Relaxed structures from a DFT study of an O vacancy near the interface of amorphous HfO2 on monolayer WS2

They can include metastable forms and reference structures, such as a clean host or a free molecule. Learned potentials proposed many of the starting structures, and made any amorphous part.

A reaction's end (H9Hf46O95S32W16, charge +1), relaxed in HSE06+D3(BJ):
198
Lattice="12.6808 0 0 0 10.9819 0 0 0 19.6542" pbc="T T T"
S 1.328 1.368 1.548
S 4.489 1.373 1.548
S 7.651 1.37 1.531
S 6.071 4.108 1.537
S 9.26 4.1 1.542
S 12.431 4.102 1.54
S 10.841 6.846 1.512
S 1.333 6.855 1.527
S 7.658 6.863 1.523
S 2.92 9.622 1.535
S 9.251 9.625 1.542
S 12.438 9.616 1.51
S 10.843 1.375 1.56
S 2.907 4.107 1.563
S 4.478 6.878 1.559
S 6.073 9.623 1.555
W 12.428 0.442 3.093
W 2.909 0.459 3.102
W 6.075 0.463 3.105
W 9.236 0.465 3.087
W 1.325 3.194 3.11
W 4.498 3.197 3.104
W 7.661 3.199 3.083
W 10.844 3.208 3.104
W 2.908 5.945 3.097
W 6.081 5.947 3.079
W 9.246 5.946 3.069
W 12.428 5.943 3.075
W 1.332 8.688 3.069
W 4.495 8.705 3.099
W 7.656 8.689 3.079
W 10.855 8.683 3.051
S 1.313 1.356 4.648
S 10.822 1.361 4.644
S 6.089 4.126 4.638
S 9.245 4.126 4.637
S 12.425 4.134 4.646
S 1.325 6.865 4.634
S 4.503 6.864 4.632
S 7.666 6.862 4.626
S 10.828 6.86 4.603
S 2.9 9.602 4.642
S 9.261 9.581 4.59
S 12.431 9.578 4.608
S 4.496 1.37 4.664
S 7.654 1.38 4.653
S 2.918 4.12 4.657
S 6.087 9.609 4.657
H 8.988 10.151 6.677
H 11.278 7.376 6.932
H 9.05 3.395 7.172
O 2.564 2.039 7.305
H 5.654 6.586 7.253
O 11.931 10.632 7.298
O 12.096 2.566 7.379
H 4.76 2.675 7.423
O 12.12 7.472 7.387
O 9.175 10.775 7.382
Hf 10.774 1.167 7.554
O 3.686 6.622 7.629
O 5.187 3.503 7.732
O 1.648 4.777 7.682
O 6.435 6.218 7.682
O 4.259 9.825 7.89
O 8.992 2.825 7.953
O 1.858 9.683 7.951
Hf 2.939 0.41 8.337
Hf 3.583 4.754 8.329
O 10.988 4.986 8.346
Hf 1.073 2.857 8.389
Hf 12.599 9.227 8.444
O 7.551 8.952 8.482
Hf 0.08 5.8 8.597
Hf 6.848 2.56 8.744
Hf 3.233 8.195 8.671
Hf 5.982 10.19 8.809
O 1.296 7.465 9.091
O 7.46 0.672 9.238
O 1.036 1.091 9.305
Hf 7.174 7.012 9.303
O 9.093 6.438 9.425
O 10.686 8.834 9.434
Hf 9.084 10.035 9.414
O 10.451 0.695 9.451
O 7.456 4.443 9.543
O 2.947 3.26 9.629
Hf 9.612 4.423 9.628
O 5.279 8.059 9.574
O 0.525 4.234 9.914
O 3.708 5.571 10.18
O 3.141 0.172 10.324
O 0.459 9.675 10.379
O 5.948 2.538 10.49
O 12.163 6.536 10.45
O 11.062 3.198 10.629
O 5.779 10.537 10.737
O 3.051 8.292 10.778
O 8.486 2.618 10.92
O 8.422 8.523 10.865
Hf 10.193 7.351 10.969
O 6.479 6.216 11.125
Hf 1.149 0.517 11.227
Hf 0.869 7.902 11.209
Hf 10.263 1.554 11.321
Hf 4.611 6.992 11.337
O 8.81 10.924 11.311
O 10.236 5.35 11.399
Hf 7.021 1.042 11.478
Hf 2.937 4.009 11.504
Hf 6.823 4.154 11.584
Hf 12.175 4.671 11.671
Hf 4.038 10.209 11.863
O 1.498 5.449 11.971
O 1.791 2.307 12.115
O 11.632 8.247 12.136
O 12.014 0.765 12.187
O 4.88 4.241 12.307
O 5.212 8.617 12.509
O 2.097 10.281 12.524
Hf 8.257 9.298 12.784
O 4.668 0.695 12.943
O 6.875 2.45 13.041
O 8.181 4.684 13.044
O 9.276 7.407 13.011
O 1.522 7.906 13.054
O 3.758 6.549 13.161
O 7.15 10.879 13.229
O 9.786 1.718 13.287
O 12.313 3.592 13.388
O 9.957 9.841 13.518
O 2.778 4.049 13.704
O 12.195 6.163 13.671
Hf 1.782 6.093 14.017
Hf 11.168 0.384 14.147
Hf 11.056 7.963 14.08
Hf 1.329 2.611 14.175
O 6.021 5.972 14.213
Hf 8.541 3.042 14.309
Hf 8.057 6.303 14.421
Hf 5.026 7.765 14.366
O 7.181 8.324 14.411
Hf 1.609 9.469 14.413
Hf 5.909 0.914 14.483
Hf 4.638 4.497 14.482
O 12.253 9.619 14.533
O 1.726 0.561 14.695
O 3.562 9.115 14.859
O 4.776 2.511 15.147
Hf 11.57 4.803 15.202
O 10.005 6.197 15.152
O 0.945 4.576 15.346
O 12.444 1.77 15.357
O 1.343 7.554 15.394
O 7.518 1.813 15.548
O 10.195 3.289 15.462
O 7.817 4.555 15.528
O 3.437 5.859 15.496
O 5.698 10.314 15.677
O 10.182 0.559 15.816
O 9.967 8.723 15.886
O 2.263 2.611 16.133
O 5.241 7.822 16.39
O 11.988 6.544 16.457
O 7.854 6.957 16.495
O 5.285 4.525 16.603
Hf 7.066 8.915 16.62
Hf 1.287 0.737 16.741
O 1.646 9.685 16.658
Hf 3.891 9.523 16.876
Hf 11.227 2.099 17.052
Hf 4.232 2.472 17.121
Hf 10.178 7.134 17.136
O 11.831 4.088 17.174
O 8.08 10.541 17.154
O 3.34 0.549 17.324
Hf 1.226 3.998 17.32
Hf 0.829 7.738 17.273
O 12.069 0.142 17.417
Hf 7.208 5.09 17.353
Hf 10.262 10.201 17.362
Hf 7.749 1.571 17.525
Hf 3.801 6.002 17.475
O 3.059 7.926 17.822
O 5.805 1.587 17.927
O 1.636 5.935 17.872
O 0.549 2.224 18.027
O 11.614 8.474 17.954
O 7.834 3.452 18.145
O 3.251 4.013 18.064
O 9.745 1.282 18.199
O 9.164 5.681 18.249
O 5.646 9.478 18.16
O 8.971 8.544 18.268
O 5.668 6.074 18.538
H 5.824 10.35 18.534
H 9.534 4.907 18.68
H 5.827 6.79 19.156
H 8.87 8.436 19.215
